Relaxed structures from a DFT study of cyclo[C(CHCH2)CHCHCHCHCH] adsorbed on Ru(0001) precovered with 2.0 CN per nm²

They can include metastable forms and reference structures, such as a clean host or a free molecule. Learned potentials proposed many of the starting structures, and made any amorphous part.

A slab (C10H8N2Ru64), relaxed in rev-vdW-DF2 with the first 32 atoms held:
84
Lattice="10.8425 0 0 -5.4212 9.3898 0 0 0 22.5" pbc="T T F"
Ru 0 1.565 6
Ru 2.711 1.565 6
Ru 5.421 1.565 6
Ru 8.132 1.565 6
Ru -1.355 3.912 6
Ru 1.355 3.912 6
Ru 4.066 3.912 6
Ru 6.777 3.912 6
Ru -2.711 6.26 6
Ru 0 6.26 6
Ru 2.711 6.26 6
Ru 5.421 6.26 6
Ru -4.066 8.607 6
Ru -1.355 8.607 6
Ru 1.355 8.607 6
Ru 4.066 8.607 6
Ru 1.355 0.783 8.138
Ru 4.066 0.783 8.138
Ru 6.777 0.783 8.138
Ru 9.487 0.783 8.138
Ru 0 3.13 8.138
Ru 2.711 3.13 8.138
Ru 5.421 3.13 8.138
Ru 8.132 3.13 8.138
Ru -1.355 5.477 8.138
Ru 1.355 5.477 8.138
Ru 4.066 5.477 8.138
Ru 6.777 5.477 8.138
Ru -2.711 7.825 8.138
Ru 0 7.825 8.138
Ru 2.711 7.825 8.138
Ru 5.421 7.825 8.138
Ru 8.129 1.56 10.244
Ru -4.064 8.611 10.246
Ru 0.007 1.571 10.276
Ru 2.73 1.572 10.258
Ru 5.437 1.563 10.275
Ru -1.346 3.91 10.262
Ru 1.369 3.911 10.276
Ru 4.075 3.912 10.274
Ru 6.788 3.913 10.267
Ru -2.709 6.257 10.27
Ru 0.002 6.264 10.252
Ru 2.713 6.259 10.297
Ru 5.419 6.258 10.273
Ru -1.353 8.617 10.273
Ru 1.368 8.601 10.266
Ru 4.072 8.6 10.279
Ru 4.059 0.783 12.315
Ru 9.487 0.78 12.348
Ru 0.034 3.127 12.32
Ru 2.69 3.103 12.311
Ru 8.157 3.149 12.337
Ru -1.345 5.461 12.332
Ru 4.061 5.486 12.343
Ru 6.768 5.477 12.314
Ru -2.724 7.82 12.342
Ru 2.736 7.797 12.332
Ru 6.756 0.743 12.378
Ru 1.384 0.83 12.374
Ru 5.399 3.146 12.397
Ru 1.351 5.452 12.368
Ru 5.425 7.803 12.353
Ru -0.01 7.85 12.363
C -0.021 6.521 13.818
C -4.051 8.877 13.809
C 5.458 4.56 14.218
N -0.115 5.387 14.303
N -4.179 7.766 14.331
H 6.361 5.179 14.438
C 7.916 0.187 14.502
C 9.212 0.825 14.513
C 9.259 2.259 14.46
C 6.766 2.401 14.491
C 5.526 3.145 14.537
C 8.062 3.06 14.486
C 6.709 0.95 14.552
H 4.561 5.091 14.596
H -0.645 2.757 14.736
H 2.443 8.516 14.78
H 10.059 0.282 14.933
H 5.795 0.479 14.924
H 8.147 4.072 14.891
H 4.661 2.661 15.002

A slab (C10H8N2Ru64), relaxed in rev-vdW-DF2 with the first 32 atoms held:
84
Lattice="10.8425 0 0 -5.4212 9.3898 0 0 0 22.5" pbc="T T F"
Ru 0 1.565 6
Ru 2.711 1.565 6
Ru 5.421 1.565 6
Ru 8.132 1.565 6
Ru -1.355 3.912 6
Ru 1.355 3.912 6
Ru 4.066 3.912 6
Ru 6.777 3.912 6
Ru -2.711 6.26 6
Ru 0 6.26 6
Ru 2.711 6.26 6
Ru 5.421 6.26 6
Ru -4.066 8.607 6
Ru -1.355 8.607 6
Ru 1.355 8.607 6
Ru 4.066 8.607 6
Ru 1.355 0.783 8.138
Ru 4.066 0.783 8.138
Ru 6.777 0.783 8.138
Ru 9.487 0.783 8.138
Ru 0 3.13 8.138
Ru 2.711 3.13 8.138
Ru 5.421 3.13 8.138
Ru 8.132 3.13 8.138
Ru -1.355 5.477 8.138
Ru 1.355 5.477 8.138
Ru 4.066 5.477 8.138
Ru 6.777 5.477 8.138
Ru -2.711 7.825 8.138
Ru 0 7.825 8.138
Ru 2.711 7.825 8.138
Ru 5.421 7.825 8.138
Ru 8.133 1.558 10.244
Ru 0.004 1.563 10.284
Ru 2.721 1.57 10.255
Ru 5.43 1.562 10.284
Ru -1.352 3.912 10.264
Ru 1.363 3.918 10.27
Ru 4.08 3.916 10.269
Ru 6.79 3.912 10.263
Ru -2.711 6.26 10.283
Ru 0.004 6.266 10.256
Ru 2.716 6.255 10.297
Ru 5.429 6.258 10.284
Ru -4.07 8.602 10.256
Ru -1.351 8.613 10.259
Ru 1.369 8.605 10.259
Ru 4.067 8.603 10.27
Ru 1.366 0.738 12.343
Ru 4.04 0.746 12.345
Ru 0.004 3.135 12.309
Ru 8.158 3.15 12.329
Ru -1.342 5.468 12.338
Ru 4.075 5.508 12.342
Ru 6.76 5.516 12.346
Ru -2.741 7.813 12.307
Ru 2.744 7.805 12.333
Ru 5.427 7.825 12.314
Ru 6.762 0.752 12.367
Ru 9.505 0.766 12.36
Ru 2.702 3.157 12.354
Ru 5.428 3.157 12.399
Ru 1.344 5.457 12.359
Ru -0.004 7.845 12.361
C 2.665 1.834 13.806
C -0.019 6.529 13.823
C 5.559 4.554 14.228
N 2.724 0.696 14.29
N -0.06 5.388 14.3
H 6.471 5.178 14.432
C 8.017 0.165 14.498
C 9.313 0.796 14.531
C 6.807 0.935 14.533
C 9.372 2.227 14.453
C 6.879 2.388 14.479
C 8.176 3.037 14.475
C 5.641 3.137 14.531
H 4.667 5.069 14.629
H -0.53 2.723 14.731
H 2.531 8.493 14.771
H 10.166 0.246 14.933
H 5.892 0.473 14.915
H 8.268 4.046 14.886
H 4.783 2.655 15.007

A slab (C10H8N2Ru64), relaxed in rev-vdW-DF2 with the first 32 atoms held:
84
Lattice="10.8425 0 0 -5.4212 9.3898 0 0 0 22.5" pbc="T T F"
Ru 0 1.565 6
Ru 2.711 1.565 6
Ru 5.421 1.565 6
Ru 8.132 1.565 6
Ru -1.355 3.912 6
Ru 1.355 3.912 6
Ru 4.066 3.912 6
Ru 6.777 3.912 6
Ru -2.711 6.26 6
Ru 0 6.26 6
Ru 2.711 6.26 6
Ru 5.421 6.26 6
Ru -4.066 8.607 6
Ru -1.355 8.607 6
Ru 1.355 8.607 6
Ru 4.066 8.607 6
Ru 1.355 0.783 8.138
Ru 4.066 0.783 8.138
Ru 6.777 0.783 8.138
Ru 9.487 0.783 8.138
Ru 0 3.13 8.138
Ru 2.711 3.13 8.138
Ru 5.421 3.13 8.138
Ru 8.132 3.13 8.138
Ru -1.355 5.477 8.138
Ru 1.355 5.477 8.138
Ru 4.066 5.477 8.138
Ru 6.777 5.477 8.138
Ru -2.711 7.825 8.138
Ru 0 7.825 8.138
Ru 2.711 7.825 8.138
Ru 5.421 7.825 8.138
Ru 8.129 1.567 10.247
Ru -4.065 8.603 10.247
Ru 0.001 1.567 10.275
Ru 2.722 1.571 10.273
Ru 5.432 1.564 10.286
Ru -1.343 3.913 10.272
Ru 1.365 3.905 10.27
Ru 4.073 3.912 10.271
Ru 6.792 3.909 10.263
Ru -2.708 6.254 10.273
Ru 0.007 6.257 10.254
Ru 2.721 6.26 10.28
Ru 5.423 6.256 10.266
Ru -1.345 8.612 10.263
Ru 1.362 8.602 10.28
Ru 4.067 8.606 10.272
Ru 1.392 0.818 12.345
Ru 4.05 0.787 12.316
Ru 9.479 0.785 12.345
Ru 0.035 3.125 12.325
Ru 2.681 3.132 12.311
Ru 8.159 3.17 12.349
Ru -1.365 5.506 12.343
Ru 4.069 5.499 12.344
Ru 6.761 5.483 12.324
Ru -2.712 7.843 12.331
Ru -0.024 7.829 12.345
Ru 2.734 7.801 12.328
Ru 6.757 0.751 12.382
Ru 5.396 3.149 12.386
Ru 1.394 5.447 12.382
Ru 5.394 7.817 12.368
C 0.234 6.129 13.811
C -4.269 8.489 13.803
C 5.45 4.593 14.209
N -0.752 6.682 14.309
N -3.326 9.142 14.27
H 6.361 5.205 14.438
C 7.92 0.228 14.505
C 9.211 0.879 14.506
C 9.242 2.315 14.458
C 6.749 2.431 14.491
C 8.038 3.102 14.497
C 5.508 3.174 14.526
C 6.703 0.977 14.553
H 4.559 5.128 14.593
H -0.662 2.815 14.737
H 2.46 8.558 14.788
H 10.063 0.347 14.931
H 5.794 0.5 14.934
H 8.105 4.113 14.906
H 4.639 2.696 14.99

A slab (C10H8N2Ru64), relaxed in rev-vdW-DF2 with the first 32 atoms held:
84
Lattice="10.8425 0 0 -5.4212 9.3898 0 0 0 22.5" pbc="T T F"
Ru 0 1.565 6
Ru 2.711 1.565 6
Ru 5.421 1.565 6
Ru 8.132 1.565 6
Ru -1.355 3.912 6
Ru 1.355 3.912 6
Ru 4.066 3.912 6
Ru 6.777 3.912 6
Ru -2.711 6.26 6
Ru 0 6.26 6
Ru 2.711 6.26 6
Ru 5.421 6.26 6
Ru -4.066 8.607 6
Ru -1.355 8.607 6
Ru 1.355 8.607 6
Ru 4.066 8.607 6
Ru 1.355 0.783 8.138
Ru 4.066 0.783 8.138
Ru 6.777 0.783 8.138
Ru 9.487 0.783 8.138
Ru 0 3.13 8.138
Ru 2.711 3.13 8.138
Ru 5.421 3.13 8.138
Ru 8.132 3.13 8.138
Ru -1.355 5.477 8.138
Ru 1.355 5.477 8.138
Ru 4.066 5.477 8.138
Ru 6.777 5.477 8.138
Ru -2.711 7.825 8.138
Ru 0 7.825 8.138
Ru 2.711 7.825 8.138
Ru 5.421 7.825 8.138
Ru 8.136 1.564 10.249
Ru -1.353 8.609 10.25
Ru -0.001 1.566 10.271
Ru 2.721 1.561 10.253
Ru 5.434 1.566 10.271
Ru -1.343 3.908 10.295
Ru 1.365 3.92 10.26
Ru 4.075 3.909 10.266
Ru 6.792 3.907 10.268
Ru -2.713 6.256 10.272
Ru 0.002 6.266 10.265
Ru 2.722 6.266 10.28
Ru 5.43 6.259 10.274
Ru -4.07 8.607 10.268
Ru 1.365 8.6 10.274
Ru 4.066 8.605 10.277
Ru 1.349 0.752 12.303
Ru 4.045 0.783 12.349
Ru 0.044 3.133 12.349
Ru 2.704 3.081 12.327
Ru -1.364 5.488 12.311
Ru 4.097 5.521 12.335
Ru 6.75 5.502 12.341
Ru -0.006 7.782 12.349
Ru 2.712 7.791 12.334
Ru 5.434 7.833 12.318
Ru 6.772 0.758 12.377
Ru 9.503 0.769 12.364
Ru 5.404 3.137 12.382
Ru 8.153 3.154 12.351
Ru 1.363 5.521 12.373
Ru -2.756 7.787 12.362
C 1.448 4.205 13.823
C -1.429 8.815 13.781
C 5.474 4.569 14.219
N -1.31 7.668 14.246
N 1.593 3.08 14.312
C 7.948 0.188 14.497
C 9.238 0.834 14.539
C 9.267 2.264 14.536
C 6.779 2.399 14.488
C 5.536 3.144 14.516
C 8.071 3.058 14.513
H 6.379 5.183 14.464
C 6.738 0.948 14.552
H 4.576 5.089 14.606
H -0.649 2.748 14.85
H 2.472 8.514 14.766
H 5.83 0.478 14.93
H 8.136 4.071 14.917
H 10.09 0.292 14.956
H 4.662 2.66 14.962

A slab (C10H8N2Ru64), relaxed in rev-vdW-DF2 with the first 32 atoms held:
84
Lattice="10.8425 0 0 -5.4212 9.3898 0 0 0 22.5" pbc="T T F"
Ru 0 1.565 6
Ru 2.711 1.565 6
Ru 5.421 1.565 6
Ru 8.132 1.565 6
Ru -1.355 3.912 6
Ru 1.355 3.912 6
Ru 4.066 3.912 6
Ru 6.777 3.912 6
Ru -2.711 6.26 6
Ru 0 6.26 6
Ru 2.711 6.26 6
Ru 5.421 6.26 6
Ru -4.066 8.607 6
Ru -1.355 8.607 6
Ru 1.355 8.607 6
Ru 4.066 8.607 6
Ru 1.355 0.783 8.138
Ru 4.066 0.783 8.138
Ru 6.777 0.783 8.138
Ru 9.487 0.783 8.138
Ru 0 3.13 8.138
Ru 2.711 3.13 8.138
Ru 5.421 3.13 8.138
Ru 8.132 3.13 8.138
Ru -1.355 5.477 8.138
Ru 1.355 5.477 8.138
Ru 4.066 5.477 8.138
Ru 6.777 5.477 8.138
Ru -2.711 7.825 8.138
Ru 0 7.825 8.138
Ru 2.711 7.825 8.138
Ru 5.421 7.825 8.138
Ru 8.128 1.564 10.249
Ru 0.003 1.572 10.266
Ru 2.734 1.563 10.254
Ru 5.439 1.563 10.272
Ru -1.337 3.907 10.282
Ru 1.364 3.919 10.259
Ru 4.074 3.911 10.276
Ru 6.797 3.911 10.272
Ru -2.708 6.256 10.273
Ru -0.004 6.266 10.258
Ru 2.718 6.267 10.28
Ru 5.426 6.26 10.273
Ru -4.064 8.617 10.252
Ru -1.349 8.608 10.279
Ru 1.363 8.597 10.268
Ru 4.066 8.606 10.278
Ru 1.375 0.781 12.347
Ru 4.067 0.765 12.31
Ru 0.038 3.143 12.348
Ru 2.702 3.085 12.333
Ru -1.355 5.506 12.312
Ru 4.083 5.505 12.331
Ru 6.774 5.476 12.321
Ru -0.023 7.792 12.313
Ru 2.704 7.794 12.332
Ru 5.417 7.802 12.346
Ru 6.748 0.729 12.384
Ru 9.48 0.783 12.356
Ru 5.4 3.147 12.387
Ru 8.16 3.151 12.356
Ru 1.346 5.537 12.381
Ru -2.689 7.803 12.361
C 1.454 4.22 13.833
C -4.051 8.839 13.808
C 5.427 4.548 14.221
N 1.621 3.137 14.387
N -4.226 7.756 14.364
C 7.823 0.138 14.486
C 9.13 0.761 14.518
C 9.189 2.192 14.525
C 6.7 2.368 14.496
C 8.006 3.007 14.516
C 5.47 3.128 14.53
H 6.334 5.153 14.458
C 6.627 0.918 14.554
H 4.531 5.085 14.591
H -0.715 2.655 14.835
H 2.337 8.466 14.76
H 9.964 0.201 14.945
H 5.703 0.461 14.919
H 8.083 4.013 14.937
H 4.585 2.656 14.969
